Relaxed structures from a DFT study of the reaction Cl* + H* → HCl(g) (recombinative desorption) at neighbouring atoms of two dimers in one row (Si-Cl and Si-H) on otherwise clean Si(001)-2×1, strained by −3.0% in its plane

They can include metastable forms and reference structures, such as a clean host or a free molecule. Learned potentials proposed many of the starting structures, and made any amorphous part.

A slab (ClH33Si112), relaxed in r2SCAN+rVV10 with the first 64 atoms held:
146
Lattice="14.9135 0 0 0 14.9135 0 0 0 25" pbc="T T F"
H 1.864 0.753 6
H 5.593 0.753 6
H 9.321 0.753 6
H 13.049 0.753 6
H 1.864 2.975 6
H 5.593 2.975 6
H 9.321 2.975 6
H 13.049 2.975 6
H 1.864 4.482 6
H 5.593 4.482 6
H 9.321 4.482 6
H 13.049 4.482 6
H 1.864 6.704 6
H 5.593 6.704 6
H 9.321 6.704 6
H 13.049 6.704 6
H 1.864 8.21 6
H 5.593 8.21 6
H 9.321 8.21 6
H 13.049 8.21 6
H 1.864 10.432 6
H 5.593 10.432 6
H 9.321 10.432 6
H 13.049 10.432 6
H 1.864 11.938 6
H 5.593 11.938 6
H 9.321 11.938 6
H 13.049 11.938 6
H 1.864 14.16 6
H 5.593 14.16 6
H 9.321 14.16 6
H 13.049 14.16 6
Si 1.864 1.864 6.993
Si 5.593 1.864 6.993
Si 9.321 1.864 6.993
Si 13.049 1.864 6.993
Si 1.864 5.593 6.993
Si 5.593 5.593 6.993
Si 9.321 5.593 6.993
Si 13.049 5.593 6.993
Si 1.864 9.321 6.993
Si 5.593 9.321 6.993
Si 9.321 9.321 6.993
Si 13.049 9.321 6.993
Si 1.864 13.049 6.993
Si 5.593 13.049 6.993
Si 9.321 13.049 6.993
Si 13.049 13.049 6.993
Si 0 1.864 8.38
Si 3.728 1.864 8.38
Si 7.457 1.864 8.38
Si 11.185 1.864 8.38
Si 0 5.593 8.38
Si 3.728 5.593 8.38
Si 7.457 5.593 8.38
Si 11.185 5.593 8.38
Si 0 9.321 8.38
Si 3.728 9.321 8.38
Si 7.457 9.321 8.38
Si 11.185 9.321 8.38
Si 0 13.049 8.38
Si 3.728 13.049 8.38
Si 7.457 13.049 8.38
Si 11.185 13.049 8.38
Si 3.749 0.001 9.764
Si 7.39 0 9.766
Si 11.198 0.001 9.765
Si 14.862 0.003 9.759
Si 3.783 3.725 9.766
Si 7.435 3.726 9.764
Si 11.24 3.728 9.774
Si 14.884 3.728 9.772
Si 3.757 7.455 9.763
Si 7.431 7.468 9.788
Si 11.22 7.462 9.77
Si 14.868 7.453 9.764
Si 3.782 11.185 9.765
Si 7.427 11.183 9.764
Si 11.23 11.182 9.771
Si 14.887 11.181 9.766
Si 1.844 0.001 11.061
Si 9.29 0.028 11.064
Si 1.882 3.729 11.064
Si 9.335 3.752 11.07
Si 1.853 7.451 11.064
Si 9.341 7.503 11.106
Si 1.88 11.183 11.062
Si 9.327 11.184 11.072
Si 5.56 0 11.246
Si 13.03 0.015 11.22
Si 5.614 3.718 11.236
Si 5.576 7.446 11.236
Si 13.046 7.43 11.239
Si 5.608 11.182 11.241
Si 13.063 11.163 11.242
Si 13.067 3.732 11.259
Si 1.861 1.863 12.425
Si 9.312 1.885 12.444
Si 1.868 5.59 12.434
Si 9.376 5.617 12.42
Si 1.868 9.318 12.423
Si 1.862 13.049 12.421
Si 9.253 13.062 12.399
Si 9.333 9.378 12.514
Si 13.097 13.056 12.619
Si 5.592 1.863 12.682
Si 13.045 1.855 12.679
Si 5.586 5.578 12.659
Si 13.026 5.586 12.703
Si 5.572 9.306 12.66
Si 13.07 9.292 12.668
Si 5.577 13.05 12.669
Si 7.563 5.619 13.908
Si 11.128 13.041 13.864
Si 0.087 1.742 13.977
Si 7.536 1.742 14.005
Si 3.637 1.98 13.977
Si 11.096 1.957 13.994
Si 3.649 5.466 13.981
Si 11.067 5.56 14.003
Si 0.084 5.706 13.976
Si 11.176 9.082 14.037
Si 0.099 9.181 13.977
Si 7.51 9.266 13.962
Si 3.636 9.434 13.974
Si 3.632 12.929 13.973
Si 7.526 13.124 13.964
Si 0.092 13.167 13.977
Si 10.106 0.008 14.727
Si 0.99 3.726 14.721
Si 8.516 3.689 14.739
Si 2.747 7.448 14.725
Si 10.343 11.079 14.736
Si 0.982 11.174 14.713
Si 2.732 14.911 14.72
Si 8.251 7.43 15.206
Si 8.018 11.187 15.16
Si 0.529 -0.001 15.518
Si 3.193 3.722 15.517
Si 10.711 3.739 15.487
Si 10.644 7.341 15.483
Si 0.543 7.442 15.52
Si 3.184 11.182 15.508
Si 7.915 14.875 15.511
H 7.684 11.21 16.611
Cl 7.248 7.407 17.038

A slab (ClH33Si112), relaxed in r2SCAN+rVV10 with the first 64 atoms held:
146
Lattice="14.9135 0 0 0 14.9135 0 0 0 25" pbc="T T F"
H 1.864 0.753 6
H 5.593 0.753 6
H 9.321 0.753 6
H 13.049 0.753 6
H 1.864 2.975 6
H 5.593 2.975 6
H 9.321 2.975 6
H 13.049 2.975 6
H 1.864 4.482 6
H 5.593 4.482 6
H 9.321 4.482 6
H 13.049 4.482 6
H 1.864 6.704 6
H 5.593 6.704 6
H 9.321 6.704 6
H 13.049 6.704 6
H 1.864 8.21 6
H 5.593 8.21 6
H 9.321 8.21 6
H 13.049 8.21 6
H 1.864 10.432 6
H 5.593 10.432 6
H 9.321 10.432 6
H 13.049 10.432 6
H 1.864 11.938 6
H 5.593 11.938 6
H 9.321 11.938 6
H 13.049 11.938 6
H 1.864 14.16 6
H 5.593 14.16 6
H 9.321 14.16 6
H 13.049 14.16 6
Si 1.864 1.864 6.993
Si 5.593 1.864 6.993
Si 9.321 1.864 6.993
Si 13.049 1.864 6.993
Si 1.864 5.593 6.993
Si 5.593 5.593 6.993
Si 9.321 5.593 6.993
Si 13.049 5.593 6.993
Si 1.864 9.321 6.993
Si 5.593 9.321 6.993
Si 9.321 9.321 6.993
Si 13.049 9.321 6.993
Si 1.864 13.049 6.993
Si 5.593 13.049 6.993
Si 9.321 13.049 6.993
Si 13.049 13.049 6.993
Si 0 1.864 8.38
Si 3.728 1.864 8.38
Si 7.457 1.864 8.38
Si 11.185 1.864 8.38
Si 0 5.593 8.38
Si 3.728 5.593 8.38
Si 7.457 5.593 8.38
Si 11.185 5.593 8.38
Si 0 9.321 8.38
Si 3.728 9.321 8.38
Si 7.457 9.321 8.38
Si 11.185 9.321 8.38
Si 0 13.049 8.38
Si 3.728 13.049 8.38
Si 7.457 13.049 8.38
Si 11.185 13.049 8.38
Si 3.779 0.004 9.761
Si 7.432 -0.001 9.763
Si 11.24 0 9.77
Si 14.894 0.002 9.759
Si 3.749 3.729 9.769
Si 7.395 3.729 9.773
Si 11.195 3.725 9.771
Si 14.849 3.728 9.77
Si 3.792 7.454 9.765
Si 7.45 7.463 9.78
Si 11.245 7.46 9.775
Si 14.903 7.454 9.764
Si 3.749 11.185 9.762
Si 7.402 11.183 9.769
Si 11.211 11.184 9.76
Si 14.856 11.184 9.767
Si 1.881 0.003 11.06
Si 9.335 0.007 11.067
Si 1.839 3.732 11.064
Si 9.293 3.737 11.078
Si 1.894 7.453 11.066
Si 9.357 7.468 11.098
Si 1.846 11.184 11.062
Si 9.311 11.163 11.06
Si 5.608 0.018 11.229
Si 13.08 0.01 11.234
Si 13.015 3.726 11.246
Si 5.617 7.445 11.242
Si 13.087 7.439 11.236
Si 5.565 11.178 11.239
Si 13.024 11.176 11.241
Si 5.563 3.74 11.253
Si 1.857 1.866 12.424
Si 9.31 1.861 12.444
Si 1.866 5.592 12.436
Si 9.306 5.596 12.443
Si 1.871 9.321 12.425
Si 9.328 13.031 12.4
Si 1.86 13.051 12.419
Si 9.329 9.347 12.479
Si 5.548 13.063 12.637
Si 13.072 13.055 12.647
Si 5.586 1.87 12.677
Si 13.042 1.863 12.679
Si 5.609 5.596 12.699
Si 13.039 5.584 12.681
Si 5.573 9.311 12.663
Si 13.067 9.302 12.658
Si 7.523 9.29 13.948
Si 7.51 13.046 13.896
Si 11.12 13.178 13.929
Si 11.091 1.747 13.987
Si 3.632 1.752 13.973
Si 0.082 1.981 13.978
Si 7.522 2.022 14.004
Si 0.08 5.468 13.978
Si 7.573 5.546 13.986
Si 3.647 5.716 13.986
Si 11.086 5.695 13.979
Si 11.156 9.116 14.001
Si 3.639 9.196 13.985
Si 0.094 9.429 13.967
Si 0.09 12.928 13.972
Si 3.627 13.175 13.977
Si 0.99 -0.001 14.716
Si 8.47 0.062 14.717
Si 2.733 3.736 14.722
Si 10.167 3.725 14.727
Si 0.991 7.446 14.718
Si 10.419 11.146 14.704
Si 2.737 11.183 14.715
Si 8.208 7.441 15.193
Si 8.099 11.187 15.166
Si 3.191 0.007 15.516
Si 0.53 3.725 15.515
Si 7.967 3.773 15.508
Si 10.616 7.412 15.525
Si 3.188 7.455 15.525
Si 0.532 11.178 15.505
Si 10.668 14.894 15.508
H 7.729 11.236 16.606
Cl 7.242 7.489 17.045

A slab (H32Si112), relaxed in r2SCAN+rVV10 with the first 64 atoms held:
144
Lattice="14.9135 0 0 0 14.9135 0 0 0 25" pbc="T T F"
H 1.864 0.753 6
H 5.593 0.753 6
H 9.321 0.753 6
H 13.049 0.753 6
H 1.864 2.975 6
H 5.593 2.975 6
H 9.321 2.975 6
H 13.049 2.975 6
H 1.864 4.482 6
H 5.593 4.482 6
H 9.321 4.482 6
H 13.049 4.482 6
H 1.864 6.704 6
H 5.593 6.704 6
H 9.321 6.704 6
H 13.049 6.704 6
H 1.864 8.21 6
H 5.593 8.21 6
H 9.321 8.21 6
H 13.049 8.21 6
H 1.864 10.432 6
H 5.593 10.432 6
H 9.321 10.432 6
H 13.049 10.432 6
H 1.864 11.938 6
H 5.593 11.938 6
H 9.321 11.938 6
H 13.049 11.938 6
H 1.864 14.16 6
H 5.593 14.16 6
H 9.321 14.16 6
H 13.049 14.16 6
Si 1.864 1.864 6.993
Si 5.593 1.864 6.993
Si 9.321 1.864 6.993
Si 13.049 1.864 6.993
Si 1.864 5.593 6.993
Si 5.593 5.593 6.993
Si 9.321 5.593 6.993
Si 13.049 5.593 6.993
Si 1.864 9.321 6.993
Si 5.593 9.321 6.993
Si 9.321 9.321 6.993
Si 13.049 9.321 6.993
Si 1.864 13.049 6.993
Si 5.593 13.049 6.993
Si 9.321 13.049 6.993
Si 13.049 13.049 6.993
Si 0 1.864 8.38
Si 3.728 1.864 8.38
Si 7.457 1.864 8.38
Si 11.185 1.864 8.38
Si 0 5.593 8.38
Si 3.728 5.593 8.38
Si 7.457 5.593 8.38
Si 11.185 5.593 8.38
Si 0 9.321 8.38
Si 3.728 9.321 8.38
Si 7.457 9.321 8.38
Si 11.185 9.321 8.38
Si 0 13.049 8.38
Si 3.728 13.049 8.38
Si 7.457 13.049 8.38
Si 11.185 13.049 8.38
Si 3.791 0 9.769
Si 7.439 0 9.766
Si 11.248 0 9.769
Si 14.895 0 9.766
Si 3.747 3.728 9.765
Si 7.394 3.729 9.769
Si 11.203 3.728 9.766
Si 14.85 3.729 9.769
Si 3.791 7.457 9.769
Si 7.439 7.457 9.766
Si 11.248 7.457 9.769
Si 14.895 7.457 9.766
Si 3.746 11.185 9.766
Si 7.394 11.185 9.769
Si 11.203 11.185 9.765
Si 14.85 11.185 9.769
Si 1.888 0.001 11.063
Si 1.841 3.73 11.063
Si 9.297 3.725 11.063
Si 1.888 7.458 11.064
Si 9.344 7.455 11.063
Si 1.841 11.186 11.063
Si 9.298 11.182 11.063
Si 9.345 14.912 11.064
Si 5.624 0.001 11.246
Si 13.08 0 11.246
Si 5.562 3.729 11.246
Si 13.018 3.728 11.246
Si 5.623 7.457 11.246
Si 13.08 7.457 11.246
Si 5.561 11.186 11.246
Si 13.018 11.185 11.246
Si 1.864 1.866 12.426
Si 9.321 1.861 12.428
Si 1.864 5.594 12.426
Si 9.321 5.59 12.426
Si 1.864 9.322 12.427
Si 9.32 9.318 12.427
Si 9.321 13.046 12.425
Si 1.864 13.05 12.426
Si 5.593 1.865 12.676
Si 13.049 1.864 12.676
Si 5.592 5.593 12.677
Si 13.049 5.593 12.677
Si 5.593 9.322 12.676
Si 13.049 9.321 12.676
Si 5.592 13.05 12.676
Si 13.049 13.05 12.677
Si 3.641 1.747 13.977
Si 11.098 1.748 13.978
Si 0.088 1.981 13.977
Si 7.543 1.985 13.98
Si 0.088 5.472 13.978
Si 7.545 5.475 13.977
Si 3.64 5.712 13.977
Si 11.097 5.714 13.978
Si 3.641 9.203 13.978
Si 11.097 9.204 13.977
Si 0.087 9.438 13.978
Si 7.544 9.441 13.979
Si 0.087 12.929 13.978
Si 7.545 12.932 13.976
Si 3.64 13.169 13.977
Si 11.097 13.171 13.977
Si 8.446 0.002 14.72
Si 2.738 3.73 14.721
Si 10.195 3.731 14.721
Si 0.989 7.455 14.72
Si 8.446 7.458 14.721
Si 2.737 11.186 14.72
Si 10.194 11.188 14.719
Si 0.99 14.912 14.721
Si 3.193 0.001 15.514
Si 10.649 0.002 15.514
Si 0.535 3.727 15.515
Si 7.992 3.731 15.515
Si 3.192 7.458 15.514
Si 10.65 7.459 15.515
Si 0.534 11.183 15.515
Si 7.991 11.188 15.515

A slab (H32Si112), relaxed in r2SCAN+rVV10 with the first 64 atoms held:
144
Lattice="14.9135 0 0 0 14.9135 0 0 0 25" pbc="T T F"
H 1.864 0.753 6
H 5.593 0.753 6
H 9.321 0.753 6
H 13.049 0.753 6
H 1.864 2.975 6
H 5.593 2.975 6
H 9.321 2.975 6
H 13.049 2.975 6
H 1.864 4.482 6
H 5.593 4.482 6
H 9.321 4.482 6
H 13.049 4.482 6
H 1.864 6.704 6
H 5.593 6.704 6
H 9.321 6.704 6
H 13.049 6.704 6
H 1.864 8.21 6
H 5.593 8.21 6
H 9.321 8.21 6
H 13.049 8.21 6
H 1.864 10.432 6
H 5.593 10.432 6
H 9.321 10.432 6
H 13.049 10.432 6
H 1.864 11.938 6
H 5.593 11.938 6
H 9.321 11.938 6
H 13.049 11.938 6
H 1.864 14.16 6
H 5.593 14.16 6
H 9.321 14.16 6
H 13.049 14.16 6
Si 1.864 1.864 6.993
Si 5.593 1.864 6.993
Si 9.321 1.864 6.993
Si 13.049 1.864 6.993
Si 1.864 5.593 6.993
Si 5.593 5.593 6.993
Si 9.321 5.593 6.993
Si 13.049 5.593 6.993
Si 1.864 9.321 6.993
Si 5.593 9.321 6.993
Si 9.321 9.321 6.993
Si 13.049 9.321 6.993
Si 1.864 13.049 6.993
Si 5.593 13.049 6.993
Si 9.321 13.049 6.993
Si 13.049 13.049 6.993
Si 0 1.864 8.38
Si 3.728 1.864 8.38
Si 7.457 1.864 8.38
Si 11.185 1.864 8.38
Si 0 5.593 8.38
Si 3.728 5.593 8.38
Si 7.457 5.593 8.38
Si 11.185 5.593 8.38
Si 0 9.321 8.38
Si 3.728 9.321 8.38
Si 7.457 9.321 8.38
Si 11.185 9.321 8.38
Si 0 13.049 8.38
Si 3.728 13.049 8.38
Si 7.457 13.049 8.38
Si 11.185 13.049 8.38
Si 3.747 0 9.766
Si 7.394 0 9.769
Si 11.204 0 9.765
Si 14.851 0 9.769
Si 3.791 3.728 9.769
Si 7.439 3.729 9.766
Si 11.248 3.728 9.769
Si 14.895 3.729 9.766
Si 3.747 7.457 9.766
Si 7.394 7.457 9.769
Si 11.203 7.456 9.766
Si 14.85 7.457 9.769
Si 3.791 11.185 9.769
Si 7.439 11.185 9.766
Si 11.248 11.185 9.769
Si 14.895 11.185 9.766
Si 1.841 0.001 11.063
Si 1.888 3.73 11.063
Si 9.344 3.728 11.064
Si 1.841 7.458 11.063
Si 9.297 7.455 11.063
Si 1.888 11.187 11.063
Si 9.344 11.185 11.064
Si 9.298 14.911 11.063
Si 5.562 0 11.246
Si 13.018 0 11.246
Si 5.624 3.729 11.246
Si 13.08 3.728 11.246
Si 5.562 7.457 11.246
Si 13.018 7.456 11.246
Si 5.624 11.186 11.246
Si 13.08 11.185 11.246
Si 1.864 1.866 12.425
Si 9.321 1.862 12.424
Si 1.864 5.594 12.428
Si 9.321 5.591 12.429
Si 1.864 9.322 12.425
Si 9.321 9.319 12.425
Si 9.321 13.048 12.428
Si 1.864 13.051 12.428
Si 5.592 1.864 12.676
Si 13.049 1.864 12.676
Si 5.593 5.593 12.676
Si 13.049 5.592 12.676
Si 5.593 9.321 12.676
Si 13.049 9.321 12.676
Si 5.593 13.05 12.676
Si 13.049 13.049 12.676
Si 0.088 1.745 13.977
Si 7.545 1.747 13.975
Si 3.64 1.983 13.976
Si 11.097 1.982 13.976
Si 3.642 5.473 13.979
Si 11.098 5.473 13.979
Si 0.087 5.71 13.978
Si 7.543 5.714 13.98
Si 0.088 9.201 13.977
Si 7.545 9.204 13.976
Si 3.64 9.439 13.976
Si 11.097 9.439 13.976
Si 3.641 12.93 13.979
Si 11.098 12.93 13.979
Si 0.087 13.167 13.978
Si 7.543 13.17 13.98
Si 2.738 -0.001 14.72
Si 10.194 0 14.72
Si 0.99 3.727 14.721
Si 8.446 3.731 14.721
Si 2.739 7.456 14.721
Si 10.195 7.456 14.722
Si 0.99 11.184 14.722
Si 8.446 11.187 14.721
Si 0.535 -0.001 15.514
Si 7.992 0.003 15.515
Si 3.193 3.727 15.515
Si 10.649 3.727 15.514
Si 0.535 7.456 15.515
Si 7.991 7.46 15.516
Si 3.194 11.184 15.515
Si 10.65 11.184 15.514

A slab (ClH35Si112), relaxed in r2SCAN+rVV10 with the first 64 atoms held:
148
Lattice="14.9135 0 0 0 14.9135 0 0 0 25" pbc="T T F"
H 1.864 0.753 6
H 5.593 0.753 6
H 9.321 0.753 6
H 13.049 0.753 6
H 1.864 2.975 6
H 5.593 2.975 6
H 9.321 2.975 6
H 13.049 2.975 6
H 1.864 4.482 6
H 5.593 4.482 6
H 9.321 4.482 6
H 13.049 4.482 6
H 1.864 6.704 6
H 5.593 6.704 6
H 9.321 6.704 6
H 13.049 6.704 6
H 1.864 8.21 6
H 5.593 8.21 6
H 9.321 8.21 6
H 13.049 8.21 6
H 1.864 10.432 6
H 5.593 10.432 6
H 9.321 10.432 6
H 13.049 10.432 6
H 1.864 11.938 6
H 5.593 11.938 6
H 9.321 11.938 6
H 13.049 11.938 6
H 1.864 14.16 6
H 5.593 14.16 6
H 9.321 14.16 6
H 13.049 14.16 6
Si 1.864 1.864 6.993
Si 5.593 1.864 6.993
Si 9.321 1.864 6.993
Si 13.049 1.864 6.993
Si 1.864 5.593 6.993
Si 5.593 5.593 6.993
Si 9.321 5.593 6.993
Si 13.049 5.593 6.993
Si 1.864 9.321 6.993
Si 5.593 9.321 6.993
Si 9.321 9.321 6.993
Si 13.049 9.321 6.993
Si 1.864 13.049 6.993
Si 5.593 13.049 6.993
Si 9.321 13.049 6.993
Si 13.049 13.049 6.993
Si 0 1.864 8.38
Si 3.728 1.864 8.38
Si 7.457 1.864 8.38
Si 11.185 1.864 8.38
Si 0 5.593 8.38
Si 3.728 5.593 8.38
Si 7.457 5.593 8.38
Si 11.185 5.593 8.38
Si 0 9.321 8.38
Si 3.728 9.321 8.38
Si 7.457 9.321 8.38
Si 11.185 9.321 8.38
Si 0 13.049 8.38
Si 3.728 13.049 8.38
Si 7.457 13.049 8.38
Si 11.185 13.049 8.38
Si 3.785 0.003 9.766
Si 7.442 0.002 9.768
Si 11.241 0 9.774
Si 14.889 0 9.768
Si 3.752 3.728 9.767
Si 7.4 3.729 9.775
Si 11.198 3.726 9.769
Si 14.857 3.726 9.765
Si 3.785 7.455 9.766
Si 7.43 7.458 9.763
Si 11.237 7.458 9.77
Si 14.893 7.457 9.766
Si 3.75 11.186 9.764
Si 7.407 11.184 9.77
Si 11.214 11.184 9.763
Si 14.858 11.187 9.766
Si 1.883 0.001 11.062
Si 1.844 3.73 11.062
Si 9.298 3.729 11.084
Si 1.884 7.457 11.065
Si 9.331 7.466 11.064
Si 1.846 11.188 11.064
Si 9.313 11.17 11.063
Si 9.341 14.909 11.08
Si 5.618 0.012 11.236
Si 13.024 3.715 11.235
Si 5.612 7.451 11.242
Si 13.072 7.457 11.24
Si 5.569 11.186 11.237
Si 13.032 11.191 11.241
Si 5.566 3.732 11.251
Si 13.073 14.91 11.252
Si 1.863 1.865 12.424
Si 1.865 5.592 12.429
Si 9.287 5.609 12.423
Si 1.868 9.323 12.426
Si 9.327 9.318 12.433
Si 9.36 13.03 12.416
Si 1.866 13.053 12.427
Si 9.32 1.86 12.455
Si 5.595 1.866 12.683
Si 13.046 1.863 12.683
Si 5.593 5.592 12.684
Si 13.07 5.579 12.653
Si 5.578 9.323 12.661
Si 13.063 9.323 12.663
Si 13.044 13.049 12.686
Si 5.576 13.06 12.653
Si 11.103 5.61 13.917
Si 7.542 9.342 13.93
Si 11.103 9.318 13.942
Si 7.548 13.029 13.911
Si 3.638 1.75 13.975
Si 11.104 1.737 14.01
Si 0.089 1.977 13.976
Si 7.535 1.998 14.013
Si 0.089 5.465 13.979
Si 7.553 5.52 13.976
Si 3.64 5.715 13.981
Si 3.64 9.201 13.978
Si 0.092 9.439 13.972
Si 0.089 12.927 13.976
Si 11.083 13.113 13.978
Si 3.641 13.175 13.978
Si 8.501 0.046 14.739
Si 2.735 3.733 14.72
Si 10.138 3.687 14.743
Si 0.987 7.453 14.715
Si 2.747 11.187 14.72
Si 0.995 14.908 14.718
Si 8.104 7.448 15.16
Si 10.497 7.453 15.207
Si 8.155 11.193 15.214
Si 10.548 11.2 15.198
Si 3.197 0.006 15.516
Si 0.533 3.721 15.518
Si 7.943 3.763 15.519
Si 3.186 7.458 15.517
Si 0.543 11.183 15.51
Si 10.698 14.881 15.51
H 11.057 7.429 16.587
H 7.548 11.214 16.574
H 11.101 11.181 16.582
Cl 7.309 7.493 17.079

A slab (ClH33Si112), relaxed in r2SCAN+rVV10 with the first 64 atoms held:
146
Lattice="14.9135 0 0 0 14.9135 0 0 0 25" pbc="T T F"
H 1.864 0.753 6
H 5.593 0.753 6
H 9.321 0.753 6
H 13.049 0.753 6
H 1.864 2.975 6
H 5.593 2.975 6
H 9.321 2.975 6
H 13.049 2.975 6
H 1.864 4.482 6
H 5.593 4.482 6
H 9.321 4.482 6
H 13.049 4.482 6
H 1.864 6.704 6
H 5.593 6.704 6
H 9.321 6.704 6
H 13.049 6.704 6
H 1.864 8.21 6
H 5.593 8.21 6
H 9.321 8.21 6
H 13.049 8.21 6
H 1.864 10.432 6
H 5.593 10.432 6
H 9.321 10.432 6
H 13.049 10.432 6
H 1.864 11.938 6
H 5.593 11.938 6
H 9.321 11.938 6
H 13.049 11.938 6
H 1.864 14.16 6
H 5.593 14.16 6
H 9.321 14.16 6
H 13.049 14.16 6
Si 1.864 1.864 6.993
Si 5.593 1.864 6.993
Si 9.321 1.864 6.993
Si 13.049 1.864 6.993
Si 1.864 5.593 6.993
Si 5.593 5.593 6.993
Si 9.321 5.593 6.993
Si 13.049 5.593 6.993
Si 1.864 9.321 6.993
Si 5.593 9.321 6.993
Si 9.321 9.321 6.993
Si 13.049 9.321 6.993
Si 1.864 13.049 6.993
Si 5.593 13.049 6.993
Si 9.321 13.049 6.993
Si 13.049 13.049 6.993
Si 0 1.864 8.38
Si 3.728 1.864 8.38
Si 7.457 1.864 8.38
Si 11.185 1.864 8.38
Si 0 5.593 8.38
Si 3.728 5.593 8.38
Si 7.457 5.593 8.38
Si 11.185 5.593 8.38
Si 0 9.321 8.38
Si 3.728 9.321 8.38
Si 7.457 9.321 8.38
Si 11.185 9.321 8.38
Si 0 13.049 8.38
Si 3.728 13.049 8.38
Si 7.457 13.049 8.38
Si 11.185 13.049 8.38
Si 3.782 0.003 9.765
Si 7.436 0.002 9.764
Si 11.238 0 9.774
Si 14.889 0.001 9.766
Si 3.749 3.727 9.766
Si 7.396 3.729 9.772
Si 11.196 3.727 9.768
Si 14.857 3.726 9.765
Si 3.786 7.455 9.766
Si 7.435 7.458 9.768
Si 11.235 7.458 9.772
Si 14.895 7.457 9.765
Si 3.751 11.186 9.763
Si 7.412 11.182 9.776
Si 11.213 11.183 9.764
Si 14.86 11.187 9.766
Si 1.882 0.001 11.062
Si 1.843 3.728 11.063
Si 9.294 3.728 11.078
Si 1.886 7.455 11.064
Si 9.336 7.465 11.078
Si 1.848 11.186 11.063
Si 9.32 11.167 11.077
Si 9.335 14.907 11.074
Si 5.614 0.013 11.233
Si 13.073 0 11.249
Si 5.563 3.731 11.248
Si 13.024 3.716 11.233
Si 5.613 7.451 11.241
Si 13.074 7.457 11.238
Si 5.57 11.188 11.237
Si 13.031 11.194 11.24
Si 1.861 1.864 12.426
Si 9.314 1.858 12.444
Si 1.866 5.591 12.429
Si 9.283 5.602 12.428
Si 1.87 9.322 12.425
Si 9.357 13.034 12.42
Si 1.865 13.051 12.426
Si 9.327 9.314 12.459
Si 13.075 5.581 12.65
Si 5.593 1.866 12.68
Si 13.045 1.865 12.681
Si 5.591 5.59 12.682
Si 5.575 9.323 12.659
Si 13.074 9.323 12.659
Si 5.573 13.064 12.651
Si 13.048 13.053 12.681
Si 11.112 5.608 13.917
Si 7.529 9.343 13.941
Si 7.542 13.033 13.912
Si 11.097 1.741 13.995
Si 3.637 1.75 13.976
Si 0.086 1.98 13.978
Si 7.534 1.999 14.006
Si 0.091 5.466 13.98
Si 7.547 5.513 13.975
Si 3.641 5.714 13.981
Si 3.641 9.202 13.978
Si 11.132 9.319 13.958
Si 0.098 9.442 13.973
Si 0.089 12.929 13.975
Si 11.093 13.139 13.973
Si 3.64 13.177 13.977
Si 8.5 0.049 14.736
Si 2.736 3.733 14.725
Si 10.135 3.692 14.733
Si 0.989 7.454 14.715
Si 2.744 11.189 14.717
Si 0.991 14.911 14.722
Si 10.528 11.216 15.133
Si 8.085 7.442 15.156
Si 10.475 7.448 15.161
Si 8.148 11.198 15.213
Si 3.194 0.006 15.516
Si 0.532 3.723 15.519
Si 7.941 3.76 15.521
Si 3.188 7.458 15.516
Si 0.541 11.186 15.513
Si 10.697 14.897 15.512
H 7.566 11.228 16.583
Cl 7.291 7.474 17.075
